Relaxed surfaces of Sr3LuCa2AlSn5O18 (P21/m)

Miller indices refer to the conventional cell with roughly a = 7.5 Å, b = 9.4 Å, c = 10.4 Å, beta = 89.9°. A slab's termination, or an adsorbate's site, needn't be the most stable one. Unless it was free, the lattice is the bulk crystal's, which may come from another functional.

A (011) slab (4 Al, 8 Ca, 4 Lu, 72 O, 20 Sn and 12 Sr atoms), relaxed in r2SCAN:
120
Lattice="7.5239 0 0 -0.0172 14.023 0 0 0 28.4002" pbc="T T F"
O 1.896 0.667 7.613
O 1.85 7.379 7.699
Sr 1.853 9.903 7.827
Ca 1.895 2.986 7.963
O 3.412 12.034 8.182
O 0.357 12.113 8.22
O 3.405 4.846 8.302
O 0.276 4.901 8.325
Sn 3.694 0 8.369
O 5.647 13.561 8.387
Sn 0.098 0.087 8.45
Sn 3.643 6.803 8.536
O 4.121 2.092 8.602
Sn 0.073 6.912 8.609
O 4.066 8.83 8.616
Sr 5.695 10.916 8.576
O 7.233 2.145 8.722
O 5.632 6.239 8.819
O 7.217 8.906 8.772
Lu 5.841 3.879 9.003
Ca 1.837 4.855 10.222
Sr 1.852 11.922 10.207
O 1.838 2.59 10.254
O 1.829 9.458 10.273
O 3.421 0.044 10.411
O 0.392 0.17 10.461
O 3.305 6.944 10.579
O 0.43 7.026 10.618
Al 0.042 2.076 10.728
Sn 3.786 2.099 10.679
Al -0.007 9.041 10.735
Sn 3.786 9.016 10.713
O 7.095 4.046 10.882
O 4.234 4.146 10.918
O 5.736 1.599 11.043
O 7.12 10.902 11.008
O 4.18 11.019 11.043
Sr 5.688 13.083 11.1
Ca 5.67 6.161 11.225
O 5.711 8.454 11.162
Lu 1.807 7.159 12.442
Sr 1.876 0.082 12.474
O 1.888 4.872 12.476
O 1.887 11.597 12.643
O 0.401 2.156 12.653
O 3.397 2.164 12.749
O 0.417 8.959 12.72
O 3.34 8.968 12.796
Sn 0.005 4.158 12.969
Sn 3.783 4.2 12.995
Sn -0.001 11.003 13.038
Sn 3.769 11.028 13.096
O 7.182 6.24 13.234
O 4.153 6.253 13.225
O 4.187 13.064 13.346
O 7.115 13.056 13.342
Sr 5.697 1.168 13.493
O 5.657 3.643 13.504
Ca 5.695 8.157 13.465
O 5.65 10.416 13.716
O 1.891 6.903 14.684
Sr 1.862 2.128 14.907
Ca 1.847 9.161 14.936
O 1.885 13.676 14.896
O 0.426 4.262 15.058
O 3.354 4.254 15.054
O 0.36 11.078 15.166
O 3.388 11.065 15.175
Sn 3.772 6.29 15.304
Sn 0.019 6.316 15.362
Sn 3.758 13.119 15.405
Sn 0.012 13.161 15.432
O 4.201 8.351 15.604
O 4.161 1.132 15.652
O 7.157 1.139 15.747
O 7.124 8.359 15.68
O 5.654 5.722 15.757
Sr 5.683 3.214 15.926
O 5.653 12.446 15.924
Lu 5.734 10.16 15.958
O 1.83 8.864 17.238
Ca 1.871 11.157 17.176
Sr 1.853 4.236 17.3
O 1.822 1.696 17.357
O 3.362 6.299 17.357
O 0.421 6.416 17.392
O 3.307 13.172 17.482
O 0.446 13.273 17.518
Sn 3.773 1.197 17.721
Al 7.516 1.219 17.673
Al 0.024 8.277 17.665
Sn 3.756 8.302 17.688
O 7.111 10.292 17.782
O 4.236 10.374 17.821
O 7.167 3.125 17.94
O 4.137 3.252 17.989
O 5.72 0.705 18.146
O 5.713 7.861 18.127
Sr 5.69 5.396 18.193
Ca 5.704 12.464 18.178
Lu 1.7 13.439 19.397
O 0.324 8.412 19.628
O 1.91 11.079 19.581
O 0.325 1.15 19.678
O 3.438 1.204 19.798
Sr 1.846 6.402 19.824
O 3.475 8.488 19.784
Sn 7.468 10.407 19.791
Sn 7.461 3.209 19.95
Sn 3.898 10.515 19.864
Sn 3.864 3.296 20.031
O 1.895 3.757 20.014
O 7.265 12.417 20.075
O 4.136 12.472 20.098
O 7.184 5.205 20.18
O 4.13 5.284 20.219
Ca 5.663 0.309 20.437
Sr 5.689 7.415 20.574
O 5.691 9.94 20.701
O 5.663 2.628 20.787

A (10-1) slab (4 Al, 8 Ca, 4 Lu, 72 O, 20 Sn and 12 Sr atoms), relaxed in r2SCAN:
120
Lattice="9.3755 0 0 0 12.8691 0 0 0 26.8352" pbc="T T F"
O 2.344 6.795 7.844
O 5.541 6.657 7.943
O 8.522 6.657 7.943
O 7.032 9.404 7.875
O 0.758 9.456 7.895
O 3.929 9.456 7.895
O 2.344 3.423 8.176
O 5.624 3.426 8.319
O 8.439 3.426 8.319
Ca 0.833 5.552 8.697
Ca 3.855 5.552 8.697
O 2.344 0.838 8.799
Sn 0.704 2.261 8.767
Sn 3.984 2.261 8.767
Lu 7.032 5.515 8.815
Sn 2.344 8.529 8.782
Sn 5.469 8.472 8.791
Sn 8.594 8.472 8.791
O 5.546 0.882 8.872
O 8.517 0.882 8.872
Al 7.032 2.286 8.925
Sr 7.032 11.63 8.897
Sr 0.796 11.59 9.029
Sr 3.892 11.59 9.029
O 7.032 7.583 10.05
O 0.818 7.664 10.113
O 3.869 7.664 10.113
O 5.503 10.171 10.053
O 8.56 10.171 10.053
O 2.344 10.184 10.176
O 0.808 2.587 10.719
O 3.879 2.587 10.719
O 7.032 2.591 10.69
O 2.344 5.163 10.651
O 5.502 5.172 10.681
O 8.561 5.172 10.681
O 0.817 12.006 11.514
O 3.87 12.006 11.514
O 7.032 12.019 11.503
Sn 7.032 4.343 11.831
Sn 0.788 4.382 11.774
Sn 3.9 4.382 11.774
Sr 2.344 1.055 11.932
Sr 5.475 1.107 11.876
Sr 8.588 1.107 11.876
Ca 5.527 7.469 11.919
Ca 8.537 7.469 11.919
Lu 2.344 7.698 11.852
Al 2.344 10.721 11.984
Sn 5.415 10.664 11.998
Sn 8.648 10.664 11.998
O 0.902 9.424 12.439
O 3.785 9.424 12.439
O 7.032 9.386 12.504
O 0.851 6.165 12.813
O 3.837 6.165 12.813
O 2.344 3.515 12.903
O 5.428 3.484 12.9
O 8.635 3.484 12.9
O 7.032 6.001 13.015
O 2.344 11.277 13.82
O 0.741 0.925 13.935
O 3.947 0.925 13.935
O 7.032 0.894 13.932
O 5.538 11.113 14.022
O 8.525 11.113 14.022
O 2.344 7.892 14.331
O 5.59 7.854 14.396
O 8.473 7.854 14.396
Sn 0.727 6.614 14.838
Sn 3.96 6.614 14.838
Sr 7.032 3.354 14.904
Al 7.032 6.557 14.852
Ca 0.839 9.809 14.916
Ca 3.849 9.809 14.916
Sn 2.344 0.066 15.005
Sr 0.788 3.302 14.959
Sr 3.9 3.302 14.959
Lu 7.032 9.58 14.983
Sn 5.476 0.027 15.061
Sn 8.587 0.027 15.061
O 2.344 5.259 15.332
O 5.505 5.272 15.321
O 8.558 5.272 15.321
O 2.344 1.818 16.145
O 5.496 1.822 16.116
O 8.567 1.822 16.116
O 0.815 12.106 16.154
O 3.873 12.106 16.154
O 7.032 12.115 16.184
O 7.032 7.094 16.659
O 5.506 9.614 16.722
O 8.557 9.614 16.722
O 0.815 7.107 16.782
O 3.873 7.107 16.782
O 2.344 9.695 16.785
Sr 5.484 5.688 17.807
Sr 8.579 5.688 17.807
Al 2.344 2.123 17.91
Sr 2.344 5.648 17.938
O 0.858 3.527 17.963
O 3.83 3.527 17.963
O 7.032 3.571 18.036
Sn 0.781 8.806 18.045
Sn 3.907 8.806 18.045
Lu 2.344 11.763 18.02
Sn 5.392 2.148 18.068
Sn 8.672 2.148 18.068
Sn 7.032 8.749 18.054
Ca 5.521 11.726 18.139
Ca 8.543 11.726 18.139
O 0.937 0.983 18.516
O 3.751 0.983 18.516
O 7.032 0.986 18.66
O 5.446 7.822 18.941
O 8.617 7.822 18.941
O 0.853 10.621 18.892
O 3.834 10.621 18.892
O 2.344 7.874 18.96
O 7.032 10.483 18.991
